Relaxed structures from a DFT study of interstitial H in amorphous In-Zn oxide (In:Zn = 5:1)

They can include metastable forms and reference structures, such as a clean host or a free molecule. Learned potentials proposed many of the starting structures, and made any amorphous part.

A periodic cell (HIn60O102Zn12, charge +1), relaxed in r2SCAN:
175
Lattice="13.2563 0 0 0 13.2563 0 0 0 13.2563" pbc="T T T"
In 8.04 5.554 0.002
O 2.427 1.982 0.09
In 1.421 8.385 0.122
O 10.054 1.586 0.185
H 2.132 6.126 0.195
In 11.866 6.122 0.153
In 0.945 3.484 0.678
O 10.749 11.972 0.669
In 11.885 0.636 0.927
O 2.486 6.689 0.904
O 7.297 7.36 0.91
O 11.415 8.144 0.932
O 9.836 6.005 1.023
O 3.045 9.519 0.974
O 7.762 3.669 1.143
In 4.085 5.229 1.131
O 0.192 9.883 1.069
In 4.224 1.259 1.185
Zn 9.333 8.175 1.222
O 0.699 13.036 1.161
In 1.782 11.265 1.337
In 6.347 11.211 1.523
O 13.022 2.254 1.871
In 9.274 2.333 1.999
O 4.828 3.259 2.006
O 2.349 4.259 1.975
O 12.938 5.173 1.963
O 5.293 12.953 2.366
O 10.567 0.688 2.727
Zn 1.361 5.929 2.683
O 4.582 6.742 2.706
O 7.968 11.762 2.687
In 12.397 8.585 2.819
O 5.625 9.501 2.783
In 10.089 11.758 2.768
O 2.988 1.252 2.885
In 6.645 7.327 2.916
In 3.491 8.901 2.89
In 0.899 0.756 3.04
In 6.634 3.703 3.015
O 1.118 7.846 2.983
O 10.695 9.803 3.018
In 9.605 5.843 3.13
O 8.697 7.87 3.09
O 7.611 1.881 3.231
O 10.24 3.825 3.151
In 12.288 3.678 3.323
O 2.591 11.007 3.306
O 7.543 5.476 3.521
In 3.325 3.359 3.615
O 12.802 12.374 3.566
In 7.023 0.002 3.784
O 11.225 7.095 4.054
In 3.819 12.818 4.085
O 2.357 5.287 4.396
O 12.934 1.874 4.452
O 5.099 4.251 4.528
In 11.426 0.382 4.735
In 9.754 8.772 4.663
In 0.865 11.192 4.661
In 4.074 6.444 4.805
In 6.147 9.775 4.806
O 10.186 12.033 4.847
O 3.159 8.39 4.879
O 13.059 9.314 4.9
O 5.498 11.718 4.9
O 1.879 13.075 4.869
Zn 1.275 7.913 4.995
O 12.553 4.581 5.217
O 5.894 7.732 5.182
O 2.272 2.715 5.299
O 8.085 9.896 5.286
O 4.776 0.926 5.508
O 7.819 0.074 5.69
O 8.063 3.669 6.027
In 0.877 1.191 6.109
In 1.293 4.469 6.136
In 11.765 6.441 6.052
O 10.559 1.716 6.219
O 9.57 7.007 6.177
In 6.125 4.465 6.299
O 0.861 6.557 6.4
In 8.967 11.443 6.4
Zn 11.639 3.313 6.518
O 10.328 9.678 6.607
O 12.633 13.023 6.626
O 1.179 10.742 6.685
In 8.479 1.8 6.768
In 3.649 2.15 6.78
O 4.382 5.943 6.84
In 5.898 12.843 6.757
In 12.419 9.744 6.955
In 8.958 5.196 7.176
O 0.065 2.765 7.288
In 5.709 7.502 7.416
O 10.985 4.869 7.47
O 7.038 5.88 7.508
O 5.126 3.263 7.648
O 12.113 7.797 7.666
O 7.274 11.572 7.736
O 2.293 0.881 7.759
In 9.169 8.261 7.846
In 2.859 10.305 7.807
O 2.421 3.793 7.859
O 4.469 11.744 7.896
In 11.223 0.608 8.031
O 6.918 1.024 8.007
O 7.147 8.724 8.217
O 9.947 12.134 8.215
Zn 0.532 12.312 8.165
O 4.378 8.909 8.345
In 0.739 7.091 8.433
O 9.467 1.49 8.722
In 3.906 4.944 8.726
O 12.529 10.819 8.774
In 1.193 2.195 9.029
O 1.613 8.885 8.973
O 7.712 3.68 9.069
O 9.236 6.318 9.082
In 6.126 10.386 9.078
O 12.886 0.635 9.302
O 1.96 11.578 9.277
In 8.198 12.958 9.287
In 6.039 2.362 9.355
O 13.098 5.642 9.549
O 9.612 9.138 9.634
In 11.087 5.426 9.683
O 5.324 6.216 9.708
O 2.493 6.327 9.69
In 3.694 12.675 9.723
In 10.707 10.821 9.817
In 7.345 5.618 9.937
In 3.396 8.215 10.136
O 5.417 0.497 10.169
O 4.636 3.606 10.308
O 10.969 3.449 10.369
O 7.584 11.258 10.411
In 9.05 2.766 10.47
In 0.629 10.261 10.459
O 4.53 10.772 10.486
O 2.539 0.931 10.663
O 1.215 3.279 10.748
O 10.441 12.542 10.981
Zn 12.292 13.128 11.018
O 8.069 1 11.099
In 1.132 5.384 11.188
In 9.611 7.991 11.312
O 11.903 9.686 11.262
Zn 12.441 2.898 11.423
Zn 4.615 5.815 11.538
O 7.713 7.031 11.534
In 3.279 2.745 11.571
O 10.759 6.338 11.578
O 2.176 9.345 11.623
O 7.856 4.151 11.655
O 0.333 11.881 11.761
Zn 6.299 0.29 11.866
O 4.519 7.886 11.875
Zn 7.726 10.575 12.168
O 12.804 1.248 12.337
O 2.983 4.821 12.319
In 1.558 0.197 12.42
O 0.372 6.939 12.42
In 4.021 10.254 12.432
O 12.921 4.373 12.595
In 9.253 13.13 12.597
O 5.284 1.793 12.732
Zn 6.279 7.976 12.657
O 9.268 9.458 12.848
Zn 6.475 3.293 12.894
O 5.696 5.179 13.071
O 6.048 9.983 13.107
O 7.34 12.399 13.115
In 11.552 10.104 13.242
O 3.209 12.18 13.236

A periodic cell (HIn60O102Zn12, charge +1), relaxed in HSE06:
175
Lattice="13.2563 0 0 0 13.2563 0 0 0 13.2563" pbc="T T T"
In 8.053 5.547 0.003
O 2.437 1.995 0.084
In 11.866 6.131 0.142
In 1.427 8.363 0.142
O 10.056 1.557 0.208
H 2.222 6.103 0.162
In 0.945 3.503 0.696
O 10.769 11.949 0.683
In 11.898 0.626 0.937
O 2.519 6.673 0.89
O 7.291 7.327 0.913
O 11.404 8.16 0.94
O 9.847 6.009 1.013
O 3.045 9.489 0.991
O 0.203 9.874 1.049
In 4.246 1.333 1.211
O 7.777 3.692 1.167
In 4.115 5.245 1.176
Zn 9.326 8.171 1.203
O 0.712 13.027 1.172
In 1.78 11.246 1.328
In 6.361 11.238 1.513
O 13.043 2.244 1.869
In 9.284 2.33 1.997
O 4.855 3.292 2.043
O 2.38 4.254 1.968
O 12.949 5.131 1.95
O 5.31 12.971 2.372
O 10.583 0.68 2.723
Zn 1.364 5.917 2.665
O 4.631 6.732 2.727
O 7.97 11.777 2.686
In 12.37 8.591 2.826
O 5.654 9.522 2.785
In 10.088 11.758 2.772
O 3.004 1.273 2.884
In 6.673 7.316 2.924
In 3.555 8.954 2.893
In 0.914 0.754 3.036
In 6.665 3.714 3.044
O 1.034 7.805 2.968
O 10.253 3.829 3.123
In 9.62 5.845 3.109
O 8.703 7.879 3.081
O 10.703 9.818 3.066
O 7.625 1.887 3.221
In 12.289 3.664 3.316
O 2.601 11.024 3.294
O 7.579 5.481 3.533
In 3.341 3.382 3.632
O 12.824 12.385 3.59
In 7.041 0.013 3.78
O 11.199 7.089 4.069
In 3.831 12.837 4.081
O 12.93 1.873 4.436
O 2.385 5.289 4.391
O 5.131 4.242 4.55
In 11.432 0.382 4.729
In 9.748 8.768 4.67
In 0.892 11.207 4.666
In 4.085 6.457 4.81
O 3.144 8.373 4.816
In 6.176 9.799 4.797
O 10.153 12.075 4.841
O 13.079 9.344 4.9
O 5.487 11.717 4.907
O 1.892 13.095 4.853
Zn 1.26 7.906 4.962
O 12.551 4.59 5.198
O 5.878 7.776 5.198
O 2.269 2.726 5.287
O 8.099 9.902 5.287
O 4.746 0.91 5.542
O 7.793 0.095 5.689
In 0.86 1.201 6.085
O 8.055 3.669 6.084
In 1.289 4.474 6.114
In 11.765 6.44 6.05
O 10.551 1.71 6.219
O 9.563 7.039 6.202
In 6.113 4.448 6.338
O 0.873 6.546 6.394
In 8.972 11.449 6.398
Zn 11.624 3.322 6.504
O 10.333 9.691 6.606
O 12.631 13.037 6.618
O 1.21 10.755 6.682
In 8.471 1.793 6.784
In 3.615 2.147 6.778
O 4.393 5.95 6.839
In 5.892 12.84 6.76
In 12.427 9.758 6.939
In 8.951 5.234 7.163
O 0.059 2.784 7.253
In 5.712 7.506 7.413
O 10.968 4.886 7.451
O 7.028 5.878 7.51
O 5.094 3.24 7.647
O 12.145 7.812 7.615
O 2.24 0.904 7.74
O 7.274 11.567 7.714
O 2.407 3.809 7.835
In 9.153 8.29 7.845
In 2.864 10.319 7.832
O 4.482 11.746 7.933
In 11.207 0.59 8.014
O 6.909 1.008 8.021
O 7.138 8.729 8.219
O 9.939 12.128 8.222
Zn 0.542 12.326 8.166
O 4.37 8.902 8.347
In 0.739 7.101 8.415
O 9.461 1.482 8.712
In 3.884 4.94 8.722
O 12.541 10.818 8.759
In 1.147 2.213 8.989
O 1.614 8.887 8.976
O 7.641 3.646 9.117
O 9.216 6.291 9.089
In 6.113 10.395 9.063
O 12.858 0.652 9.281
O 1.974 11.584 9.285
In 8.189 12.946 9.281
In 5.987 2.335 9.354
O 13.064 5.704 9.561
O 9.659 9.115 9.628
In 11.067 5.422 9.693
O 5.315 6.162 9.72
O 2.477 6.33 9.675
In 10.734 10.808 9.812
In 3.709 12.65 9.787
In 7.33 5.591 9.95
In 3.381 8.207 10.13
O 5.419 0.488 10.201
O 4.566 3.562 10.288
O 10.93 3.461 10.39
O 7.569 11.247 10.385
In 9.024 2.755 10.457
In 0.647 10.269 10.465
O 4.533 10.752 10.499
O 2.536 0.914 10.681
O 1.167 3.283 10.699
O 10.465 12.502 10.994
Zn 12.309 13.13 11.01
O 8.111 0.971 11.098
In 1.096 5.396 11.178
In 9.577 7.974 11.298
O 11.937 9.713 11.26
Zn 12.412 2.895 11.445
In 3.184 2.768 11.538
Zn 4.574 5.806 11.544
O 7.703 7.011 11.533
O 10.758 6.357 11.575
O 2.168 9.314 11.631
O 7.867 4.151 11.675
O 0.359 11.897 11.741
Zn 6.336 0.306 11.889
O 4.52 7.887 11.852
Zn 7.708 10.572 12.15
O 12.796 1.239 12.348
O 2.921 4.833 12.287
In 1.568 0.189 12.437
O 0.367 6.932 12.449
In 4.011 10.219 12.433
O 12.929 4.371 12.596
In 9.289 13.113 12.592
Zn 6.272 7.965 12.663
O 5.349 1.768 12.796
O 9.257 9.436 12.818
Zn 6.48 3.307 12.921
O 5.659 5.171 13.072
O 6.035 9.991 13.124
O 7.39 12.375 13.111
In 11.568 10.095 13.229
O 3.172 12.11 13.205

A periodic cell (HIn60O102Zn12, charge +1), relaxed in r2SCAN:
175
Lattice="13.2563 0 0 0 13.2563 0 0 0 13.2563" pbc="T T T"
O 2.521 1.939 0.013
O 10.213 1.725 0.086
In 11.909 6.118 0.132
In 1.497 8.281 0.227
In 1.015 3.408 0.593
O 10.767 11.998 0.662
O 7.408 7.38 0.845
O 11.384 8.216 0.844
In 11.957 0.553 1.044
O 9.937 5.911 0.977
O 3.115 9.591 0.976
O 0.251 9.858 1.072
In 4.271 1.267 1.232
O 7.818 3.71 1.153
In 4.175 5.223 1.195
O 2.811 6.906 1.22
Zn 9.366 8.285 1.153
O 0.746 13.013 1.233
In 1.85 11.233 1.417
In 6.346 11.185 1.523
O 13.106 2.237 1.885
O 2.407 4.213 1.885
O 12.99 5.12 1.882
In 9.322 2.394 1.974
O 4.909 3.261 2.052
O 5.301 12.932 2.382
Zn 1.436 5.933 2.523
In 3.694 8.426 2.561
O 10.52 0.708 2.669
O 5.727 9.363 2.746
O 7.95 11.743 2.689
In 10.054 11.756 2.744
O 4.895 6.532 2.794
In 12.335 8.616 2.772
O 3.021 1.272 2.914
In 6.825 7.318 2.874
O 0.94 7.772 2.9
O 8.815 7.88 3.022
In 0.936 0.786 3.12
In 6.704 3.726 3.101
In 9.713 5.841 3.075
O 10.682 9.832 3.062
O 7.656 1.876 3.199
O 10.326 3.818 3.17
In 12.377 3.695 3.314
O 2.532 11.189 3.376
In 3.365 3.356 3.61
O 7.684 5.477 3.55
O 12.742 12.45 3.554
In 7.034 0.004 3.77
O 11.242 7.079 4.054
In 3.784 12.807 4.133
O 2.484 5.321 4.264
O 12.874 1.908 4.496
O 5.143 4.174 4.61
O 3.216 8.317 4.582
In 11.363 0.41 4.731
In 9.725 8.782 4.68
In 0.818 11.283 4.685
In 4.191 6.432 4.85
Zn 1.318 8.016 4.832
In 6.063 9.735 4.809
O 10.075 12.099 4.804
O 13.059 9.374 4.859
O 5.48 11.702 4.913
O 1.825 13.179 4.955
O 12.664 4.585 5.249
O 2.177 2.756 5.259
O 8.033 9.884 5.28
O 5.874 7.742 5.351
O 4.697 0.914 5.582
O 7.739 0.109 5.713
O 7.971 3.652 6.046
In 1.442 4.668 5.989
In 11.781 6.452 6.027
In 0.769 1.244 6.197
O 10.492 1.756 6.169
O 9.548 7.066 6.16
O 0.912 6.696 6.311
In 6.043 4.409 6.449
In 8.94 11.444 6.389
Zn 11.647 3.337 6.462
O 10.309 9.698 6.617
O 12.582 12.959 6.602
O 1.179 10.73 6.682
In 8.444 1.798 6.79
In 3.51 2.142 6.782
In 5.873 12.836 6.774
O 4.31 5.876 6.894
In 12.418 9.709 6.911
In 8.932 5.236 7.069
O 10.949 4.877 7.398
O 7.026 5.893 7.515
In 5.626 7.456 7.537
O 12.917 2.408 7.597
O 2.243 3.831 7.741
O 12.102 7.771 7.652
O 7.272 11.556 7.742
O 2.193 0.919 7.842
O 4.96 3.223 7.757
In 2.808 10.272 7.846
In 9.095 8.284 7.851
O 4.429 11.751 7.917
In 11.291 0.754 8.014
O 6.87 0.991 8.112
Zn 0.461 12.249 8.164
O 9.969 12.194 8.176
O 7.077 8.702 8.307
In 0.724 7.049 8.394
O 4.316 8.911 8.393
O 9.464 1.528 8.705
In 3.736 4.85 8.813
O 12.525 10.719 8.761
O 7.638 3.722 9.017
O 9.249 6.319 9.018
O 1.568 8.837 8.994
In 6.077 10.404 9.087
In 1.029 2.1 9.223
O 1.879 11.509 9.309
In 8.267 12.957 9.28
O 12.847 0.443 9.406
In 6.016 2.414 9.387
O 13.068 5.561 9.481
O 5.277 6.223 9.64
O 9.465 9.237 9.63
In 11.056 5.387 9.661
O 2.42 6.31 9.665
In 10.703 10.833 9.728
In 3.591 12.646 9.7
In 7.351 5.691 9.883
In 3.348 8.148 10.168
O 5.04 0.789 10.358
In 8.949 2.799 10.399
O 10.867 3.451 10.479
O 4.704 3.722 10.475
In 0.585 10.165 10.477
O 4.486 10.839 10.487
O 7.335 11.48 10.474
O 1.809 3.387 10.601
O 2.297 0.745 10.678
O 10.345 12.499 10.978
O 8.024 1.031 11.085
In 1.058 5.273 11.134
Zn 12.216 13.048 11.095
O 11.79 9.562 11.198
In 9.752 8.089 11.308
In 3.535 2.314 11.438
Zn 4.754 5.795 11.509
O 10.815 6.364 11.536
O 7.801 7.062 11.481
O 7.835 4.18 11.623
O 2.142 9.258 11.658
Zn 6.304 0.23 11.809
O 4.596 7.935 11.84
O 0.144 11.704 11.907
Zn 11.705 2.761 12.031
Zn 7.753 10.644 12.139
O 12.765 1.174 12.397
O 2.951 5.249 12.376
In 4.015 10.24 12.404
In 1.486 0.084 12.491
O 12.911 4.216 12.511
O 0.457 6.82 12.502
Zn 6.383 8.032 12.587
In 9.268 13.218 12.613
O 5.379 1.759 12.805
O 9.241 9.538 12.799
Zn 6.511 3.311 12.934
H 2.676 6.035 12.893
O 5.729 5.181 13.083
O 6.061 10.019 13.08
O 7.392 12.444 13.143
In 8.125 5.577 13.196
In 11.722 10.214 13.158
O 3.177 12.153 13.198

A periodic cell (HIn60O102Zn12, charge +1), relaxed in HSE06:
175
Lattice="13.2563 0 0 0 13.2563 0 0 0 13.2563" pbc="T T T"
O 2.518 1.949 0.014
O 10.194 1.688 0.105
In 11.921 6.133 0.131
In 1.509 8.285 0.225
In 1.007 3.417 0.617
O 10.788 11.972 0.68
O 7.405 7.342 0.824
O 11.399 8.238 0.859
In 11.96 0.545 1.049
O 9.948 5.939 0.968
O 3.122 9.584 0.984
Zn 9.375 8.273 1.132
O 0.279 9.856 1.063
O 7.83 3.727 1.158
In 4.169 5.236 1.208
O 2.812 6.91 1.231
O 0.747 13.011 1.243
In 4.274 1.316 1.253
In 1.858 11.233 1.416
In 6.349 11.202 1.52
O 13.114 2.229 1.893
O 2.421 4.213 1.887
O 12.996 5.092 1.883
In 9.326 2.384 1.97
O 4.917 3.285 2.067
O 5.314 12.951 2.375
Zn 1.433 5.932 2.527
In 3.729 8.419 2.543
O 10.533 0.7 2.668
O 5.75 9.356 2.746
O 7.955 11.774 2.662
O 4.915 6.539 2.803
In 6.841 7.313 2.835
In 12.319 8.624 2.791
In 10.055 11.754 2.755
O 3.028 1.289 2.919
O 0.884 7.746 2.914
O 8.815 7.884 3.004
In 0.94 0.782 3.123
In 6.716 3.737 3.099
O 10.334 3.825 3.131
In 9.715 5.841 3.056
O 10.69 9.843 3.11
O 7.657 1.888 3.177
In 12.373 3.684 3.316
O 2.522 11.238 3.371
O 7.697 5.485 3.536
In 3.377 3.376 3.622
O 12.755 12.458 3.582
In 7.046 0.019 3.755
O 11.213 7.071 4.068
In 3.783 12.825 4.135
O 2.517 5.327 4.269
O 12.868 1.911 4.493
O 3.206 8.313 4.534
O 5.171 4.166 4.611
In 11.368 0.409 4.732
In 9.707 8.769 4.681
In 0.837 11.303 4.702
Zn 1.312 8.018 4.825
In 6.07 9.746 4.8
O 10.04 12.139 4.802
In 4.197 6.464 4.86
O 13.078 9.403 4.871
O 5.462 11.698 4.909
O 1.824 13.206 4.954
O 2.178 2.771 5.249
O 12.67 4.588 5.242
O 8.035 9.897 5.251
O 5.832 7.791 5.401
O 4.665 0.897 5.609
O 7.706 0.135 5.697
In 1.448 4.678 5.972
In 11.779 6.444 6.022
O 7.977 3.65 6.092
In 0.752 1.257 6.19
O 10.489 1.747 6.171
O 9.532 7.075 6.175
O 0.935 6.688 6.318
In 8.941 11.437 6.382
Zn 11.647 3.339 6.471
In 6.045 4.408 6.452
O 10.301 9.697 6.603
O 12.579 12.97 6.601
O 1.206 10.741 6.69
In 8.443 1.786 6.792
In 3.486 2.149 6.776
In 5.862 12.832 6.764
O 4.332 5.885 6.888
In 12.41 9.719 6.9
In 8.932 5.248 7.072
O 10.945 4.893 7.382
O 7.025 5.884 7.516
O 12.908 2.404 7.601
In 5.634 7.457 7.555
O 12.126 7.777 7.602
O 4.95 3.216 7.731
O 2.251 3.856 7.715
O 7.264 11.552 7.702
O 2.16 0.945 7.824
In 9.089 8.284 7.845
In 2.816 10.281 7.867
O 4.441 11.751 7.949
In 11.284 0.738 8.006
O 6.867 0.975 8.114
Zn 0.47 12.244 8.163
O 9.958 12.182 8.181
O 7.086 8.703 8.312
In 0.72 7.06 8.385
O 4.315 8.909 8.415
O 9.462 1.517 8.697
O 12.525 10.714 8.747
In 3.734 4.859 8.787
O 9.239 6.277 9.025
O 1.568 8.835 9.001
O 7.592 3.691 9.055
In 6.084 10.408 9.071
In 1.011 2.074 9.219
O 1.899 11.508 9.322
In 8.255 12.946 9.262
O 12.834 0.439 9.397
In 5.973 2.395 9.362
O 13.042 5.622 9.509
O 5.282 6.191 9.638
O 9.562 9.178 9.605
In 11.044 5.386 9.682
O 2.417 6.303 9.657
In 10.713 10.824 9.733
In 3.618 12.622 9.751
In 7.341 5.659 9.884
In 3.329 8.139 10.168
O 5.05 0.789 10.376
In 8.928 2.78 10.392
O 4.647 3.698 10.44
O 7.42 11.399 10.411
O 10.827 3.465 10.503
In 0.597 10.179 10.479
O 4.535 10.853 10.518
O 1.747 3.365 10.596
O 2.312 0.733 10.688
O 10.374 12.467 10.997
O 8.052 1 11.078
In 1.047 5.27 11.127
Zn 12.236 13.039 11.1
O 11.834 9.606 11.209
In 9.712 8.066 11.302
In 3.494 2.326 11.432
Zn 4.713 5.786 11.502
O 10.816 6.381 11.547
O 7.791 7.034 11.468
O 7.838 4.172 11.634
O 2.15 9.252 11.656
Zn 6.317 0.296 11.847
O 4.589 7.929 11.821
O 0.188 11.721 11.902
Zn 11.723 2.766 12.023
Zn 7.724 10.637 12.129
O 12.755 1.169 12.409
O 2.911 5.246 12.372
In 4.01 10.231 12.406
In 1.493 0.085 12.505
O 12.919 4.221 12.523
O 0.47 6.815 12.524
Zn 6.373 8.009 12.578
In 9.287 13.192 12.602
O 5.368 1.782 12.827
O 9.212 9.498 12.774
H 2.635 6.014 12.907
Zn 6.499 3.339 12.953
O 5.688 5.182 13.08
O 6.048 10.02 13.101
O 7.405 12.436 13.117
In 8.151 5.563 13.185
In 11.759 10.213 13.163
O 3.154 12.121 13.185

A periodic cell (HIn60O102Zn12, charge +1), relaxed in r2SCAN:
175
Lattice="13.2563 0 0 0 13.2563 0 0 0 13.2563" pbc="T T T"
O 3.232 12.399 0.048
O 2.388 2.034 0.108
In 1.57 8.351 0.069
O 10.028 1.562 0.219
In 11.876 6.149 0.156
In 0.954 3.567 0.715
O 10.773 11.952 0.682
O 7.365 7.342 0.849
O 11.385 8.151 0.938
O 3.112 9.733 0.869
In 11.873 0.654 0.969
In 3.951 5.319 1.016
O 9.869 5.933 1.003
O 0.243 9.805 1.047
In 4.165 1.14 1.137
O 7.774 3.64 1.122
Zn 9.336 8.15 1.157
O 0.647 13.056 1.16
O 2.636 7.044 1.329
In 1.734 11.292 1.361
In 6.389 11.168 1.471
O 13.058 2.286 1.905
In 9.282 2.329 2.041
O 4.806 3.196 1.969
O 2.338 4.35 2.007
O 12.973 5.253 2.017
O 5.299 12.901 2.329
In 3.794 8.52 2.374
O 5.802 9.378 2.619
O 8.007 11.848 2.564
Zn 1.384 6.112 2.726
O 4.83 6.578 2.681
O 10.573 0.676 2.751
In 12.347 8.585 2.84
In 10.091 11.742 2.776
O 2.968 1.233 2.898
In 6.812 7.243 2.895
In 6.599 3.692 2.96
O 8.8 7.796 3.034
O 10.67 9.786 3.047
In 0.91 0.755 3.069
In 9.693 5.789 3.113
O 7.609 1.888 3.247
O 10.322 3.785 3.19
O 2.496 11.221 3.276
In 12.373 3.705 3.36
O 0.966 7.931 3.381
O 7.642 5.386 3.509
In 3.353 3.351 3.552
O 12.836 12.407 3.593
In 6.988 13.246 3.719
O 11.229 7.084 4.097
In 3.792 12.768 4.066
O 2.488 5.442 4.36
O 12.935 1.87 4.505
O 5.117 4.221 4.538
O 3.758 8.652 4.474
In 11.431 0.354 4.737
In 9.648 8.757 4.661
In 5.97 9.657 4.726
In 0.891 11.248 4.744
In 4.265 6.432 4.768
O 5.467 11.665 4.86
O 10.213 11.985 4.868
H 3.107 9.256 4.952
O 1.913 13.091 5.042
O 12.827 9.598 5.122
O 7.959 9.959 5.079
O 6.046 7.593 5.232
O 2.232 2.802 5.263
O 12.685 4.584 5.285
Zn 1.086 8.23 5.281
O 4.777 0.923 5.457
O 7.796 0.048 5.626
O 8.068 3.624 6.03
In 1.462 4.694 6.037
O 2.084 9.888 5.959
In 11.746 6.435 6.072
In 0.856 1.207 6.168
O 10.569 1.691 6.187
O 9.536 6.965 6.176
In 6.143 4.414 6.305
In 8.863 11.431 6.331
Zn 11.687 3.314 6.495
O 0.878 6.687 6.46
O 10.052 9.632 6.631
O 12.729 12.846 6.648
In 8.494 1.745 6.726
In 3.625 2.145 6.688
In 5.887 12.828 6.696
O 4.307 5.972 6.838
In 12.061 9.792 7.015
In 8.966 5.144 7.16
O 13.006 2.368 7.521
O 11 4.849 7.455
O 7.041 5.831 7.504
In 5.693 7.432 7.528
O 5.026 3.287 7.634
O 12.021 7.799 7.683
O 7.264 11.584 7.717
O 2.351 0.947 7.824
O 2.246 3.833 7.812
In 2.919 10.246 7.785
In 9.083 8.166 7.882
O 4.477 11.743 7.857
In 11.292 0.695 8.027
O 6.902 1.025 7.959
O 7.115 8.716 8.249
O 9.988 12.143 8.176
Zn 0.42 12.376 8.313
In 0.66 7.14 8.497
O 4.417 8.907 8.465
O 9.476 1.494 8.697
In 3.799 4.935 8.692
O 12.524 10.768 8.754
O 1.611 8.897 8.987
In 1.154 2.179 9.102
O 7.675 3.648 9.053
O 9.215 6.251 9.079
In 6.103 10.42 9.064
O 1.933 11.565 9.106
In 8.228 12.96 9.245
In 5.995 2.378 9.305
O 12.853 0.54 9.437
O 13.073 5.666 9.606
O 5.304 6.204 9.614
O 9.689 9.077 9.609
In 3.625 12.786 9.572
In 11.071 5.409 9.707
O 2.455 6.323 9.706
In 10.658 10.832 9.824
In 7.316 5.571 9.927
O 5.346 0.571 10.124
In 3.404 8.164 10.194
O 4.58 3.655 10.29
O 7.627 11.23 10.348
O 10.94 3.44 10.397
In 9.021 2.741 10.457
In 0.649 10.245 10.451
O 4.526 10.971 10.461
O 2.485 0.954 10.656
O 1.198 3.305 10.787
O 10.398 12.511 11.025
O 8.058 0.967 11.075
Zn 12.242 13.051 11.133
In 1.136 5.406 11.248
O 11.932 9.75 11.248
In 9.558 7.972 11.305
Zn 12.41 2.911 11.471
Zn 4.648 5.708 11.477
O 7.673 7.007 11.487
In 3.285 2.748 11.598
O 7.823 4.124 11.636
O 10.748 6.354 11.585
O 2.257 9.401 11.589
O 0.423 11.876 11.749
Zn 6.261 0.31 11.802
O 4.476 7.694 11.92
Zn 7.708 10.56 12.112
In 1.515 0.269 12.444
O 12.754 1.247 12.358
O 2.959 4.827 12.356
O 0.387 6.98 12.432
In 4.01 10.535 12.383
O 12.894 4.394 12.629
Zn 6.242 7.944 12.642
In 9.214 13.116 12.633
O 5.231 1.786 12.697
O 9.259 9.465 12.807
Zn 6.421 3.275 12.942
O 6.007 9.969 13.011
O 7.284 12.38 13.045
O 5.674 5.147 13.076
In 8.059 5.511 13.231
In 11.592 10.091 13.242
